Relaxed structures from a DFT study of Ti on Si's site at the Lomer edge dislocation in Si (Fd-3m)

They can include metastable forms and reference structures, such as a clean host or a free molecule. Learned potentials proposed many of the starting structures, and made any amorphous part.

The defect in the dipole's cell (Si559Ti, charge +1, net moment 1 μB), relaxed in r2SCAN:
560
Lattice="19.118 -19.3038 -1.9265 19.1181 19.3038 1.9234 0 0 15.3992" pbc="T T T"
Si 19.188 -17.252 -0.003
Si 21.207 -15.87 -0.004
Si 17.379 -15.844 -0.003
Si 15.899 -11.677 0
Si 19.625 -11.745 -0.004
Si 23.468 -11.738 -0.005
Si 12.135 -11.548 0.013
Si 21.55 -10.351 -0.005
Si 25.449 -10.374 -0.005
Si 10.225 -10.267 0.002
Si 14.059 -10.288 -0.002
Si 17.787 -10.316 -0.002
Si 8.277 -6.47 -0.004
Si 12.117 -6.469 -0.004
Si 15.828 -6.307 -0.004
Si 19.532 -6.195 -0.003
Si 23.396 -6.173 -0.004
Si 27.353 -6.037 -0.004
Si 31.274 -6.03 -0.005
Si 10.197 -5.235 -0.003
Si 6.493 -5.022 -0.004
Si 13.901 -5.019 -0.004
Si 17.581 -4.815 -0.004
Si 21.397 -4.81 -0.002
Si 25.287 -4.748 -0.003
Si 33.327 -4.722 -0.009
Si 29.311 -4.568 -0.004
Si 9.001 -1.24 -0.003
Si 11.384 -1.239 -0.002
Si 5.4 -0.763 -0.003
Si 14.981 -0.761 -0.004
Si 1.522 -0.705 -0.005
Si 18.853 -0.711 -0.004
Si 22.719 -0.681 0
Si 26.654 -0.589 0.013
Si 35.87 -0.643 -0.015
Si 31.902 -0.432 -0.047
Si 18.847 -18.596 1.922
Si 17.58 -14.488 1.921
Si 21.393 -14.499 1.921
Si 19.531 -13.11 1.921
Si 23.395 -13.139 1.921
Si 15.832 -12.989 1.923
Si 10.2 -8.996 1.932
Si 14.056 -9.003 1.922
Si 17.786 -8.982 1.923
Si 21.551 -8.96 1.921
Si 25.451 -8.938 1.921
Si 29.316 -8.928 1.92
Si 8.266 -7.741 1.923
Si 12.135 -7.738 1.924
Si 15.899 -7.617 1.922
Si 19.631 -7.562 1.922
Si 23.47 -7.576 1.921
Si 27.378 -7.486 1.92
Si 10.194 -3.99 1.922
Si 6.581 -3.719 1.921
Si 13.806 -3.717 1.921
Si 17.39 -3.458 1.921
Si 21.214 -3.44 1.923
Si 25.156 -3.359 1.927
Si 33.434 -3.301 1.9
Si 29.31 -3.104 1.92
Si 8.504 -2.476 1.922
Si 11.882 -2.475 1.922
Si 4.981 -2.099 1.922
Si 15.404 -2.095 1.921
Si 19.201 -2.053 1.922
Si 23.057 -2.029 1.927
Si 35.552 -2.003 1.911
Si 27.053 -1.922 1.937
Si 31.532 -1.829 1.889
Si 7.936 1.895 1.923
Si 12.453 1.897 1.923
Si 3.931 2.02 1.923
Si 16.456 2.022 1.922
Si 20.314 2.051 1.923
Si 24.11 2.091 1.927
Si 34.505 2.106 1.921
Si 27.627 2.47 1.948
Si 30.994 2.48 1.939
Si 10.195 3.111 1.922
Si 6.04 3.341 1.922
Si 14.35 3.343 1.923
Si 18.299 3.436 1.924
Si 22.127 3.452 1.927
Si 25.713 3.709 1.939
Si 32.913 3.735 1.919
Si 8.26 7.481 1.922
Si 12.137 7.483 1.922
Si 16.048 7.569 1.922
Si 19.895 7.559 1.92
Si 23.637 7.606 1.916
Si 27.438 7.746 1.946
Si 10.198 8.925 1.922
Si 14.064 8.935 1.922
Si 17.966 8.956 1.92
Si 21.743 8.975 1.916
Si 25.484 8.983 1.902
Si 23.691 12.985 1.914
Si 16.105 13.149 1.921
Si 19.976 13.11 1.921
Si 18.109 14.502 1.92
Si 21.933 14.48 1.918
Si 29.306 3.994 1.982
Si 19.199 -17.252 3.846
Si 21.215 -15.869 3.846
Si 17.391 -15.844 3.846
Si 15.899 -11.677 3.848
Si 19.628 -11.743 3.847
Si 23.47 -11.737 3.846
Si 12.139 -11.542 3.849
Si 21.551 -10.35 3.846
Si 25.45 -10.373 3.846
Si 10.204 -10.286 3.849
Si 14.062 -10.283 3.848
Si 17.788 -10.317 3.847
Si 8.272 -6.466 3.848
Si 12.119 -6.463 3.848
Si 15.828 -6.306 3.847
Si 19.531 -6.195 3.847
Si 23.393 -6.177 3.848
Si 27.352 -6.039 3.845
Si 31.276 -6.032 3.844
Si 10.195 -5.235 3.848
Si 6.489 -5.019 3.847
Si 13.903 -5.016 3.847
Si 17.581 -4.814 3.847
Si 21.396 -4.81 3.848
Si 25.285 -4.753 3.85
Si 33.324 -4.716 3.831
Si 29.314 -4.572 3.844
Si 9.003 -1.244 3.848
Si 11.385 -1.243 3.848
Si 5.409 -0.767 3.848
Si 14.979 -0.763 3.847
Si 1.539 -0.714 3.848
Si 18.851 -0.71 3.847
Si 22.725 -0.67 3.848
Si 35.899 -0.664 3.844
Si 31.962 -0.545 3.848
Si 7.544 0.544 3.848
Si 12.844 0.546 3.848
Si 3.601 0.666 3.848
Si 16.788 0.669 3.847
Si 20.662 0.708 3.848
Si 34.093 0.77 3.845
Si 10.197 4.572 3.848
Si 6.17 4.739 3.847
Si 14.223 4.741 3.848
Si 18.117 4.808 3.848
Si 21.933 4.815 3.849
Si 33.025 5.028 3.846
Si 8.233 6.034 3.848
Si 12.16 6.036 3.848
Si 16.115 6.169 3.848
Si 19.981 6.196 3.849
Si 21.734 10.315 3.842
Si 25.477 10.278 3.835
Si 14.062 10.372 3.846
Si 17.959 10.35 3.845
Si 16.038 11.741 3.844
Si 19.886 11.739 3.843
Si 23.628 11.668 3.837
Si 12.133 11.823 3.846
Si 22.116 15.838 3.844
Si 18.279 15.879 3.841
Si 20.303 17.249 3.843
Si 26.666 -0.555 3.85
Si 24.537 0.759 3.852
Si 28.131 1.228 3.858
Si 30.511 1.241 3.858
Si 25.612 5.024 3.852
Si 29.327 5.252 3.881
Si 23.686 6.307 3.85
Si 27.402 6.464 3.865
Si 31.247 6.48 3.856
Si 18.847 -18.595 5.771
Si 17.58 -14.488 5.772
Si 21.393 -14.499 5.772
Si 19.531 -13.11 5.772
Si 23.395 -13.139 5.771
Si 15.832 -12.99 5.772
Si 10.199 -8.996 5.765
Si 14.056 -9.002 5.774
Si 17.785 -8.982 5.772
Si 21.549 -8.962 5.772
Si 25.451 -8.938 5.772
Si 29.317 -8.927 5.772
Si 8.265 -7.74 5.774
Si 12.135 -7.738 5.773
Si 15.899 -7.617 5.774
Si 19.63 -7.562 5.772
Si 23.468 -7.579 5.772
Si 27.378 -7.486 5.772
Si 10.195 -3.991 5.774
Si 6.584 -3.721 5.775
Si 13.807 -3.718 5.774
Si 17.39 -3.459 5.772
Si 21.217 -3.438 5.771
Si 25.162 -3.351 5.771
Si 33.461 -3.34 5.771
Si 29.314 -3.115 5.771
Si 8.506 -2.477 5.773
Si 11.884 -2.475 5.773
Si 4.985 -2.1 5.774
Si 15.405 -2.095 5.773
Si 19.201 -2.054 5.772
Si 23.059 -2.025 5.771
Si 35.566 -2.018 5.77
Si 27.058 -1.907 5.771
Si 31.565 -1.899 5.771
Si 7.939 1.895 5.772
Si 12.452 1.897 5.772
Si 3.937 2.019 5.773
Si 16.454 2.022 5.772
Si 20.311 2.053 5.772
Si 24.108 2.096 5.772
Si 34.521 2.101 5.77
Si 27.628 2.469 5.771
Si 31.013 2.478 5.772
Si 10.195 3.111 5.773
Si 6.043 3.342 5.772
Si 14.348 3.343 5.773
Si 18.295 3.437 5.773
Si 22.122 3.458 5.773
Si 25.709 3.714 5.772
Si 32.93 3.728 5.771
Si 29.318 3.979 5.772
Si 8.26 7.481 5.773
Si 12.135 7.484 5.773
Si 16.041 7.572 5.773
Si 19.881 7.567 5.774
Si 23.615 7.625 5.773
Si 27.385 7.764 5.773
Si 10.197 8.926 5.773
Si 14.061 8.938 5.773
Si 17.956 8.963 5.774
Si 21.726 8.987 5.773
Si 25.457 9.012 5.772
Si 23.693 12.978 5.771
Si 19.977 13.108 5.77
Si 16.103 13.153 5.764
Si 18.11 14.503 5.767
Si 21.935 14.476 5.77
Si 19.188 -17.252 7.697
Si 21.207 -15.869 7.697
Si 17.379 -15.843 7.697
Si 15.898 -11.677 7.696
Si 19.625 -11.745 7.698
Si 23.468 -11.738 7.697
Si 12.134 -11.548 7.683
Si 21.549 -10.352 7.698
Si 25.45 -10.374 7.697
Si 10.224 -10.268 7.695
Si 14.059 -10.288 7.697
Si 17.786 -10.317 7.697
Si 8.276 -6.47 7.702
Si 12.117 -6.468 7.701
Si 15.828 -6.307 7.7
Si 19.531 -6.195 7.696
Si 23.394 -6.176 7.694
Si 27.353 -6.038 7.697
Si 31.275 -6.031 7.699
Si 10.197 -5.235 7.7
Si 6.492 -5.021 7.702
Si 13.901 -5.019 7.699
Si 17.581 -4.814 7.698
Si 21.396 -4.81 7.695
Si 25.285 -4.753 7.692
Si 33.323 -4.715 7.712
Si 29.313 -4.571 7.699
Si 9.003 -1.242 7.697
Si 11.386 -1.241 7.698
Si 5.408 -0.765 7.699
Si 14.979 -0.762 7.697
Si 1.539 -0.713 7.698
Si 18.851 -0.71 7.697
Si 22.725 -0.671 7.696
Si 35.899 -0.664 7.696
Si 26.666 -0.555 7.692
Si 31.962 -0.545 7.693
Si 7.544 0.546 7.698
Si 12.845 0.547 7.697
Si 3.6 0.667 7.698
Si 16.789 0.67 7.697
Si 20.662 0.708 7.695
Si 24.537 0.758 7.693
Si 34.093 0.77 7.695
Si 28.132 1.228 7.684
Si 30.512 1.24 7.686
Si 10.197 4.572 7.698
Si 6.17 4.739 7.698
Si 14.223 4.741 7.698
Si 18.117 4.808 7.698
Si 21.933 4.814 7.697
Si 25.613 5.024 7.692
Si 33.025 5.027 7.696
Si 29.327 5.252 7.663
Si 8.233 6.034 7.698
Si 12.16 6.036 7.698
Si 16.115 6.169 7.698
Si 19.981 6.196 7.698
Si 23.686 6.307 7.694
Si 27.402 6.464 7.682
Si 31.247 6.479 7.687
Si 21.731 10.318 7.702
Si 25.475 10.28 7.708
Si 14.062 10.375 7.698
Si 17.954 10.358 7.7
Si 19.882 11.744 7.701
Si 23.626 11.671 7.707
Si 12.134 11.825 7.698
Si 16.032 11.754 7.699
Si 22.122 15.834 7.698
Si 18.29 15.869 7.697
Si 20.311 17.244 7.697
Si 18.82 -18.59 9.624
Si 17.571 -14.491 9.624
Si 21.386 -14.501 9.624
Si 19.526 -13.113 9.624
Si 23.392 -13.141 9.623
Si 15.842 -12.983 9.623
Si 10.203 -9.008 9.63
Si 14.055 -9.01 9.625
Si 17.787 -8.981 9.621
Si 21.551 -8.96 9.621
Si 25.451 -8.938 9.621
Si 29.316 -8.928 9.622
Si 8.272 -7.745 9.627
Si 12.135 -7.743 9.627
Si 15.898 -7.621 9.624
Si 19.631 -7.561 9.621
Si 23.47 -7.575 9.621
Si 27.378 -7.486 9.621
Si 10.194 -3.988 9.623
Si 6.582 -3.717 9.625
Si 13.807 -3.716 9.623
Si 17.39 -3.458 9.622
Si 21.214 -3.441 9.62
Si 25.156 -3.359 9.615
Si 33.434 -3.3 9.643
Si 29.31 -3.104 9.622
Si 8.505 -2.473 9.623
Si 11.883 -2.473 9.624
Si 4.981 -2.096 9.625
Si 15.405 -2.094 9.622
Si 19.201 -2.053 9.622
Si 23.057 -2.03 9.616
Si 35.551 -2.001 9.631
Si 27.053 -1.922 9.605
Si 7.936 1.896 9.623
Si 12.452 1.897 9.623
Si 3.931 2.02 9.624
Si 16.456 2.022 9.623
Si 20.314 2.051 9.621
Si 24.11 2.091 9.617
Si 34.505 2.106 9.619
Si 27.627 2.47 9.594
Si 30.994 2.48 9.606
Si 10.195 3.111 9.623
Si 6.04 3.342 9.623
Si 14.35 3.343 9.623
Si 18.299 3.436 9.622
Si 22.127 3.452 9.619
Si 25.713 3.708 9.604
Si 32.914 3.734 9.623
Si 29.306 3.994 9.561
Si 8.26 7.481 9.623
Si 12.137 7.484 9.623
Si 16.047 7.571 9.624
Si 19.892 7.562 9.624
Si 23.636 7.607 9.628
Si 27.436 7.747 9.601
Si 10.198 8.926 9.623
Si 14.064 8.937 9.623
Si 17.963 8.961 9.624
Si 21.742 8.977 9.628
Si 25.482 8.985 9.64
Si 23.69 12.986 9.631
Si 19.974 13.113 9.627
Si 16.102 13.154 9.633
Si 18.108 14.507 9.628
Si 21.932 14.482 9.628
Si 31.532 -1.829 9.654
Si 19.086 -17.233 11.547
Si 21.151 -15.868 11.546
Si 17.242 -15.827 11.547
Si 15.906 -11.675 11.547
Si 19.629 -11.743 11.547
Si 23.469 -11.737 11.546
Si 12.143 -11.58 11.547
Si 25.451 -10.373 11.546
Si 10.225 -10.304 11.548
Si 14.057 -10.299 11.547
Si 17.792 -10.313 11.547
Si 21.552 -10.35 11.546
Si 8.278 -6.466 11.548
Si 12.12 -6.465 11.548
Si 15.829 -6.307 11.547
Si 19.532 -6.196 11.546
Si 23.396 -6.174 11.546
Si 27.353 -6.037 11.546
Si 31.274 -6.03 11.547
Si 10.198 -5.233 11.548
Si 6.493 -5.019 11.548
Si 13.903 -5.017 11.548
Si 17.582 -4.814 11.546
Si 21.397 -4.81 11.545
Si 25.288 -4.748 11.544
Si 29.311 -4.568 11.546
Si 9.001 -1.239 11.548
Si 11.384 -1.239 11.548
Si 14.981 -0.762 11.548
Si 18.853 -0.711 11.548
Si 22.719 -0.681 11.544
Si 26.654 -0.589 11.529
Si 7.538 0.546 11.548
Si 12.846 0.548 11.548
Si 3.588 0.668 11.549
Si 16.791 0.669 11.546
Si 20.666 0.705 11.543
Si 24.547 0.728 11.519
Si 28.116 1.184 11.474
Si 10.198 4.573 11.548
Si 6.166 4.739 11.548
Si 14.232 4.741 11.548
Si 18.137 4.805 11.548
Si 21.972 4.804 11.546
Si 25.676 4.997 11.537
Si 33.038 5.036 11.549
Si 8.233 6.033 11.548
Si 12.165 6.035 11.548
Si 16.128 6.167 11.548
Si 20.008 6.191 11.549
Si 27.523 6.418 11.498
Si 31.264 6.479 11.525
Si 21.734 10.318 11.548
Si 14.062 10.372 11.549
Si 17.96 10.351 11.55
Si 19.885 11.741 11.549
Si 12.133 11.823 11.549
Si 33.327 -4.722 11.551
Si 5.4 -0.762 11.55
Si 1.521 -0.703 11.553
Si 35.869 -0.642 11.557
Si 31.902 -0.432 11.588
Si 34.051 0.791 11.552
Si 30.451 1.412 11.619
Si 29.495 5.048 11.566
Si 23.734 6.295 11.559
Si 25.484 10.272 11.56
Si 16.039 11.741 11.551
Si 23.633 11.664 11.555
Si 22.113 15.845 11.551
Si 18.278 15.881 11.554
Si 20.3 17.254 11.551
Si 18.821 -18.592 13.47
Si 17.571 -14.49 13.469
Si 21.386 -14.501 13.469
Si 19.526 -13.112 13.469
Si 23.392 -13.141 13.469
Si 15.841 -12.983 13.472
Si 10.203 -9.008 13.465
Si 14.055 -9.01 13.469
Si 17.787 -8.981 13.473
Si 21.551 -8.96 13.471
Si 25.451 -8.938 13.471
Si 29.316 -8.928 13.471
Si 8.272 -7.746 13.469
Si 12.136 -7.743 13.469
Si 15.898 -7.621 13.471
Si 19.631 -7.561 13.472
Si 23.47 -7.575 13.471
Si 27.378 -7.485 13.471
Si 10.195 -3.988 13.473
Si 6.582 -3.718 13.473
Si 13.806 -3.716 13.472
Si 17.39 -3.459 13.471
Si 21.215 -3.441 13.471
Si 25.161 -3.353 13.47
Si 33.444 -3.314 13.471
Si 29.315 -3.105 13.471
Si 8.505 -2.474 13.472
Si 11.883 -2.473 13.473
Si 4.981 -2.098 13.473
Si 15.405 -2.095 13.472
Si 19.201 -2.055 13.471
Si 23.058 -2.029 13.471
Si 35.555 -2.011 13.47
Si 27.061 -1.912 13.471
Si 31.548 -1.851 13.47
Si 7.923 1.897 13.473
Si 12.457 1.898 13.472
Si 3.892 2.025 13.473
Si 16.474 2.023 13.472
Si 20.354 2.049 13.471
Si 24.159 2.019 13.472
Si 34.269 2.165 13.47
Si 27.81 2.329 13.47
Si 30.324 3.023 13.471
Si 10.192 3.113 13.472
Si 6.019 3.342 13.472
Si 14.359 3.343 13.472
Si 18.325 3.435 13.472
Si 22.182 3.452 13.472
Si 25.761 3.642 13.471
Si 32.602 3.796 13.47
Ti 27.954 4.816 13.472
Si 8.261 7.481 13.472
Si 12.138 7.483 13.473
Si 16.048 7.569 13.473
Si 19.894 7.558 13.473
Si 23.626 7.614 13.472
Si 27.44 7.692 13.472
Si 10.199 8.925 13.473
Si 14.065 8.935 13.473
Si 17.966 8.956 13.473
Si 21.735 8.981 13.472
Si 25.493 8.957 13.471
Si 23.689 12.989 13.472
Si 16.105 13.149 13.474
Si 19.976 13.111 13.473
Si 18.109 14.502 13.474
Si 21.931 14.482 13.473
Si 30.451 1.41 15.326
Si 7.538 0.545 15.397
Si 12.846 0.547 15.397
Si 3.588 0.668 15.397
Si 16.792 0.669 15.397
Si 20.666 0.705 15.4
Si 24.547 0.728 15.425
Si 34.052 0.79 15.388
Si 10.198 4.572 15.397
Si 6.166 4.739 15.397
Si 14.232 4.74 15.397
Si 18.137 4.805 15.396
Si 21.973 4.803 15.397
Si 25.676 4.997 15.405
Si 29.495 5.049 15.376
Si 33.037 5.036 15.392
Si 8.233 6.033 15.396
Si 12.165 6.035 15.397
Si 16.128 6.166 15.396
Si 20.009 6.189 15.395
Si 23.734 6.295 15.383
Si 27.522 6.419 15.446
Si 31.264 6.48 15.417
Si 21.734 10.318 15.395
Si 25.485 10.272 15.383
Si 14.062 10.372 15.397
Si 17.96 10.35 15.397
Si 16.038 11.741 15.397
Si 19.885 11.741 15.396
Si 23.633 11.663 15.389
Si 12.133 11.823 15.397
Si 22.114 15.842 15.396
Si 18.281 15.876 15.397
Si 20.302 17.249 15.396
Si 28.116 1.184 15.467
